Relaxed structures from a DFT study of MeOH adsorbed on hydroxylated α-Al2O3(0001), with 15.3 bridging OH per nm²

They can include metastable forms and reference structures, such as a clean host or a free molecule. Learned potentials proposed many of the starting structures, and made any amorphous part.

A slab (Al49CH25O85), relaxed in r2SCAN+rVV10 with the first 35 atoms held:
160
Lattice="12.5758 0 0 -6.2879 10.891 0 0 0 24" pbc="T T F"
Al 0.001 0 5
Al 8.085 1.556 5
Al 3.594 3.112 5
Al -0.897 4.668 5
Al 7.187 6.224 5
Al 2.696 7.78 5
Al -1.796 9.335 5
O 11.002 0.59 5.137
O 1.299 1.069 5.137
O 3.871 1.453 5.137
O 6.511 2.146 5.137
O 9.383 2.625 5.137
O -0.621 3.009 5.137
O 2.019 3.702 5.137
O 4.892 4.181 5.137
O 7.464 4.565 5.137
O -2.472 5.258 5.137
O 0.401 5.737 5.137
O 2.972 6.121 5.137
O 5.612 6.814 5.137
O -4.091 7.293 5.137
O -1.519 7.677 5.137
O 1.121 8.369 5.137
O 3.994 8.848 5.137
O 6.565 9.233 5.137
O -3.37 9.925 5.137
O -0.498 10.404 5.137
O 2.074 10.789 5.137
Al 5.391 1.038 6.002
Al 0.899 2.594 6.002
Al 8.984 4.149 6.002
Al 4.492 5.705 6.002
Al 0.001 7.261 6.002
Al -4.49 8.817 6.002
Al 3.594 10.373 6.002
Al 2.695 0.52 6.281
Al 10.78 2.075 6.28
Al 6.288 3.631 6.282
Al 1.798 5.187 6.281
Al -2.694 6.742 6.281
Al 5.391 8.299 6.281
Al 0.9 9.854 6.28
O 4.275 0.066 7.282
O 6.788 0.559 7.278
O 9.597 0.933 7.278
O -0.217 1.622 7.278
O 2.298 2.115 7.277
O 5.105 2.488 7.281
O 7.868 3.177 7.281
O 10.381 3.671 7.278
O 0.615 4.045 7.278
O 3.378 4.733 7.28
O 5.891 5.226 7.279
O 8.699 5.601 7.28
O -1.114 6.289 7.28
O 1.4 6.782 7.278
O 4.209 7.156 7.279
O 6.971 7.844 7.281
O -3.092 8.339 7.279
O -0.283 8.712 7.278
O 2.479 9.4 7.28
O 4.992 9.894 7.277
O -4.773 10.267 7.279
Al -1.794 9.334 8.146
Al 0.001 0 8.151
Al 8.086 1.554 8.151
Al 3.592 3.112 8.155
Al -0.897 4.666 8.15
Al 7.187 6.222 8.152
Al 2.698 7.777 8.151
Al 5.385 1.04 8.612
Al 0.896 2.595 8.611
Al 8.98 4.15 8.612
Al 4.49 5.704 8.613
Al 0.001 7.26 8.61
Al -4.494 8.819 8.613
Al 3.592 10.373 8.611
O 8.361 0.121 9.462
O 11.185 0.477 9.465
O 1.108 0.963 9.457
O 3.865 1.671 9.471
O 6.694 2.033 9.469
O 9.196 2.52 9.465
O -0.623 3.234 9.461
O 2.205 3.592 9.463
O 4.706 4.073 9.469
O 7.463 4.79 9.466
O -2.289 5.146 9.468
O 0.214 5.632 9.466
O 2.972 6.343 9.464
O 5.797 6.701 9.469
O 8.3 7.19 9.469
O -1.52 7.898 9.461
O 1.307 8.256 9.466
O 3.808 8.743 9.466
O 6.563 9.455 9.463
O -3.184 9.813 9.476
O -0.682 10.298 9.466
Al 2.68 0.518 10.39
Al 10.78 2.072 10.385
Al 6.29 3.63 10.391
Al 1.799 5.183 10.386
Al -2.694 6.74 10.385
Al 5.391 8.298 10.389
Al 0.907 9.853 10.383
Al 12.555 0.019 10.723
Al 8.064 1.577 10.722
Al 3.571 3.127 10.73
Al -0.921 4.686 10.721
Al 7.165 6.246 10.725
Al 2.675 7.797 10.722
Al -1.805 9.343 10.708
O 6.938 0.442 11.608
H 4.848 0.617 11.623
O 9.603 1.098 11.566
O -0.426 1.545 11.62
O 2.43 2.003 11.582
H 0.328 2.159 11.634
O 5.116 2.649 11.566
O 7.663 3.097 11.629
O -2.047 3.556 11.608
O 0.619 4.214 11.569
O 3.169 4.65 11.63
O 6.04 5.112 11.61
O 8.708 5.774 11.57
O -1.319 6.211 11.627
O 1.55 6.666 11.611
H -0.559 6.818 11.642
O 4.216 7.322 11.569
O 6.765 7.768 11.63
O -2.926 8.229 11.624
O -0.267 8.873 11.561
O 2.275 9.321 11.627
O 5.14 9.779 11.609
H 3.03 9.933 11.65
O -4.771 10.449 11.576
O -2.184 10.877 11.625
H 8.418 3.71 11.652
H 3.924 5.263 11.654
H 7.51 8.393 11.653
H 7.332 0.16 12.437
H -1.653 3.269 12.435
H 6.423 4.825 12.442
H 1.948 6.378 12.436
H -2.501 7.909 12.424
H 5.535 9.504 12.44
H 9.776 1.351 12.472
H 2.596 1.805 12.508
H 5.273 2.875 12.483
H 0.782 4.474 12.475
H 8.871 6.031 12.477
H 4.384 7.582 12.474
H -0.081 9.11 12.469
H -4.621 10.744 12.485
H -2.816 10.886 13.154
O 2.891 0.176 13.939
H -4.007 9.08 14.128
C -3.518 9.879 14.7
H -2.541 9.517 15.044
H -4.125 10.101 15.578

A slab (Al49CH25O85), relaxed in r2SCAN+rVV10 with the first 35 atoms held:
160
Lattice="12.5758 0 0 -6.2879 10.891 0 0 0 24" pbc="T T F"
Al 0.001 0 5
Al 8.085 1.556 5
Al 3.594 3.112 5
Al -0.897 4.668 5
Al 7.187 6.224 5
Al 2.696 7.78 5
Al -1.796 9.335 5
O 11.002 0.59 5.137
O 1.299 1.069 5.137
O 3.871 1.453 5.137
O 6.511 2.146 5.137
O 9.383 2.625 5.137
O -0.621 3.009 5.137
O 2.019 3.702 5.137
O 4.892 4.181 5.137
O 7.464 4.565 5.137
O -2.472 5.258 5.137
O 0.401 5.737 5.137
O 2.972 6.121 5.137
O 5.612 6.814 5.137
O -4.091 7.293 5.137
O -1.519 7.677 5.137
O 1.121 8.369 5.137
O 3.994 8.848 5.137
O 6.565 9.233 5.137
O -3.37 9.925 5.137
O -0.498 10.404 5.137
O 2.074 10.789 5.137
Al 5.391 1.038 6.002
Al 0.899 2.594 6.002
Al 8.984 4.149 6.002
Al 4.492 5.705 6.002
Al 0.001 7.261 6.002
Al -4.49 8.817 6.002
Al 3.594 10.373 6.002
Al 2.696 0.519 6.28
Al 10.779 2.075 6.28
Al 6.288 3.631 6.281
Al 1.798 5.187 6.282
Al -2.694 6.743 6.281
Al 5.39 8.298 6.281
Al 0.899 9.854 6.281
O 4.276 0.066 7.281
O 6.789 0.559 7.278
O 9.598 0.933 7.279
O -0.216 1.622 7.28
O 2.297 2.115 7.279
O 5.106 2.489 7.279
O 7.869 3.177 7.28
O 10.383 3.671 7.279
O 0.614 4.044 7.28
O 3.377 4.733 7.281
O 5.89 5.226 7.278
O 8.7 5.6 7.279
O -1.114 6.289 7.281
O 1.399 6.783 7.279
O 4.208 7.157 7.279
O 6.971 7.844 7.279
O -3.092 8.338 7.278
O -0.283 8.712 7.279
O 2.479 9.401 7.282
O 4.991 9.896 7.277
O -4.774 10.268 7.277
Al 8.085 1.555 8.149
Al -6.285 10.889 8.141
Al 3.595 3.11 8.153
Al -0.897 4.667 8.151
Al 7.186 6.223 8.151
Al 2.697 7.778 8.153
Al -1.795 9.334 8.152
Al 5.385 1.038 8.613
Al 0.898 2.593 8.611
Al 8.979 4.153 8.611
Al 4.489 5.706 8.613
Al -0.001 7.262 8.612
Al -4.492 8.816 8.612
Al 3.591 10.372 8.612
O 8.363 0.122 9.467
O 11.183 0.485 9.469
O 1.111 0.961 9.465
O 3.866 1.676 9.466
O 6.694 2.034 9.467
O 9.196 2.523 9.465
O -0.622 3.228 9.468
O 2.202 3.589 9.468
O 4.704 4.075 9.466
O 7.461 4.788 9.464
O -2.287 5.145 9.468
O 0.215 5.631 9.466
O 2.971 6.345 9.465
O 5.795 6.701 9.468
O 8.3 7.186 9.464
O -1.52 7.899 9.464
O 1.305 8.258 9.47
O 3.807 8.744 9.468
O 6.558 9.453 9.453
O -3.186 9.813 9.467
O -0.683 10.299 9.466
Al 2.697 0.515 10.399
Al 10.774 2.077 10.382
Al 6.287 3.63 10.389
Al 1.8 5.185 10.388
Al -2.694 6.742 10.389
Al 5.391 8.295 10.398
Al 0.9 9.852 10.39
Al 12.56 0.004 10.697
Al 8.059 1.576 10.717
Al 3.571 3.129 10.726
Al -0.917 4.692 10.721
Al 7.165 6.244 10.722
Al 2.674 7.8 10.726
Al -1.818 9.356 10.723
O 6.94 0.444 11.611
O 9.602 1.116 11.585
O -0.402 1.541 11.632
O 2.435 2.002 11.605
H 0.357 2.155 11.625
O 5.112 2.653 11.567
O 7.662 3.097 11.628
O -2.039 3.555 11.61
H 8.407 3.721 11.646
O 0.621 4.209 11.569
O 3.17 4.652 11.629
O 6.037 5.111 11.606
O 8.706 5.765 11.569
O -1.321 6.209 11.629
O 1.548 6.666 11.61
O 4.213 7.325 11.575
O 6.762 7.762 11.624
O -2.945 8.223 11.607
O -0.276 8.879 11.569
O 2.274 9.323 11.631
O 5.141 9.786 11.597
O -4.772 10.434 11.557
O -2.219 10.876 11.628
H 4.819 0.603 11.654
H 3.923 5.266 11.654
H -0.57 6.826 11.654
H 7.509 8.383 11.655
H 3.032 9.932 11.651
H 7.336 0.159 12.437
H -1.648 3.298 12.448
H 6.418 4.834 12.442
H 1.942 6.384 12.439
H -2.563 7.949 12.444
H 9.693 1.46 12.474
H 2.78 1.718 12.454
H 5.28 2.898 12.476
H 0.794 4.467 12.474
H 8.867 6.03 12.473
H 4.39 7.598 12.475
H -0.113 9.137 12.476
H 5.517 9.594 12.463
H -4.645 10.594 12.493
H -0.361 0.808 13.215
O 12.322 0.273 14.033
H 4.012 10.637 14.078
C 11.069 0.241 14.687
H 10.714 1.248 14.948
H 4.899 10.571 15.614

A slab (Al49CH25O85), relaxed in r2SCAN+rVV10 with the first 35 atoms held:
160
Lattice="12.5758 0 0 -6.2879 10.891 0 0 0 24" pbc="T T F"
Al 0.001 0 5
Al 8.085 1.556 5
Al 3.594 3.112 5
Al -0.897 4.668 5
Al 7.187 6.224 5
Al 2.696 7.78 5
Al -1.796 9.335 5
O 11.002 0.59 5.137
O 1.299 1.069 5.137
O 3.871 1.453 5.137
O 6.511 2.146 5.137
O 9.383 2.625 5.137
O -0.621 3.009 5.137
O 2.019 3.702 5.137
O 4.892 4.181 5.137
O 7.464 4.565 5.137
O -2.472 5.258 5.137
O 0.401 5.737 5.137
O 2.972 6.121 5.137
O 5.612 6.814 5.137
O -4.091 7.293 5.137
O -1.519 7.677 5.137
O 1.121 8.369 5.137
O 3.994 8.848 5.137
O 6.565 9.233 5.137
O -3.37 9.925 5.137
O -0.498 10.404 5.137
O 2.074 10.789 5.137
Al 5.391 1.038 6.002
Al 0.899 2.594 6.002
Al 8.984 4.149 6.002
Al 4.492 5.705 6.002
Al 0.001 7.261 6.002
Al -4.49 8.817 6.002
Al 3.594 10.373 6.002
Al 2.695 0.52 6.281
Al 10.78 2.075 6.281
Al 6.288 3.631 6.282
Al 1.798 5.187 6.281
Al -2.694 6.742 6.281
Al 5.391 8.298 6.281
Al 0.899 9.854 6.28
O 4.275 0.066 7.281
O 6.788 0.559 7.278
O 9.597 0.933 7.278
O -0.217 1.622 7.279
O 2.298 2.115 7.278
O 5.105 2.488 7.281
O 7.868 3.177 7.281
O 10.381 3.671 7.278
O 0.614 4.045 7.277
O 3.378 4.734 7.28
O 5.891 5.226 7.279
O 8.699 5.601 7.279
O -1.114 6.289 7.28
O 1.399 6.783 7.278
O 4.209 7.156 7.279
O 6.971 7.845 7.281
O -3.092 8.339 7.28
O -0.283 8.713 7.279
O 2.479 9.4 7.28
O 4.992 9.894 7.277
O -4.774 10.267 7.279
Al -1.795 9.335 8.146
Al 0.001 -0.001 8.151
Al 8.086 1.554 8.151
Al 3.592 3.112 8.154
Al -0.897 4.666 8.15
Al 7.188 6.223 8.152
Al 2.698 7.777 8.151
Al 5.385 1.04 8.611
Al 0.896 2.595 8.611
Al 8.98 4.15 8.612
Al 4.49 5.704 8.613
Al 0 7.26 8.61
Al -4.494 8.82 8.614
Al 3.592 10.373 8.611
O 8.361 0.121 9.462
O 11.184 0.476 9.466
O 1.107 0.96 9.458
O 3.866 1.672 9.469
O 6.693 2.032 9.47
O 9.196 2.52 9.466
O -0.623 3.234 9.461
O 2.205 3.594 9.459
O 4.705 4.074 9.469
O 7.462 4.789 9.466
O -2.29 5.146 9.468
O 0.213 5.633 9.466
O 2.971 6.344 9.464
O 5.797 6.701 9.469
O 8.3 7.189 9.468
O -1.521 7.899 9.461
O 1.307 8.256 9.466
O 3.808 8.743 9.466
O 6.563 9.454 9.464
O -3.186 9.816 9.478
O -0.683 10.299 9.466
Al 2.68 0.524 10.394
Al 10.782 2.072 10.385
Al 6.289 3.629 10.39
Al 1.798 5.183 10.385
Al -2.695 6.74 10.387
Al 5.391 8.297 10.389
Al 0.906 9.852 10.382
Al 12.555 0.017 10.723
Al 8.064 1.577 10.722
Al 3.568 3.127 10.73
Al -0.921 4.687 10.722
Al 7.164 6.245 10.724
Al 2.675 7.797 10.722
Al -1.808 9.342 10.709
O 6.94 0.441 11.611
H 4.856 0.619 11.606
O 9.604 1.098 11.567
O -0.424 1.544 11.62
O 2.427 2.006 11.575
H 0.335 2.152 11.634
O 5.114 2.649 11.569
O 7.663 3.097 11.63
O -2.046 3.555 11.61
O 0.62 4.215 11.567
O 3.169 4.652 11.63
O 6.04 5.11 11.611
O 8.706 5.772 11.57
O -1.321 6.211 11.627
O 1.55 6.666 11.611
H -0.564 6.82 11.645
O 4.215 7.321 11.568
O 6.763 7.766 11.629
O -2.934 8.231 11.616
O -0.268 8.872 11.56
O 2.274 9.321 11.627
O 5.14 9.778 11.61
H 3.03 9.933 11.649
O -4.77 10.448 11.582
O -2.177 10.88 11.624
H 8.417 3.71 11.652
H 3.923 5.265 11.651
H 7.511 8.386 11.659
H 7.344 0.151 12.432
H -1.645 3.266 12.433
H 6.432 4.824 12.439
H 1.95 6.375 12.433
H -2.534 7.93 12.436
H 5.533 9.501 12.441
H 9.776 1.356 12.472
H 2.598 1.798 12.503
H 5.265 2.899 12.48
H 0.786 4.47 12.473
H 8.87 6.03 12.477
H 4.385 7.578 12.474
H -0.082 9.107 12.468
H -4.658 10.701 12.504
H 3.505 0.163 13.131
O 2.945 0.476 13.893
H 4.647 1.002 14.976
C 3.708 0.446 15.083
H -2.345 10.311 15.389
H 3.122 0.913 15.874
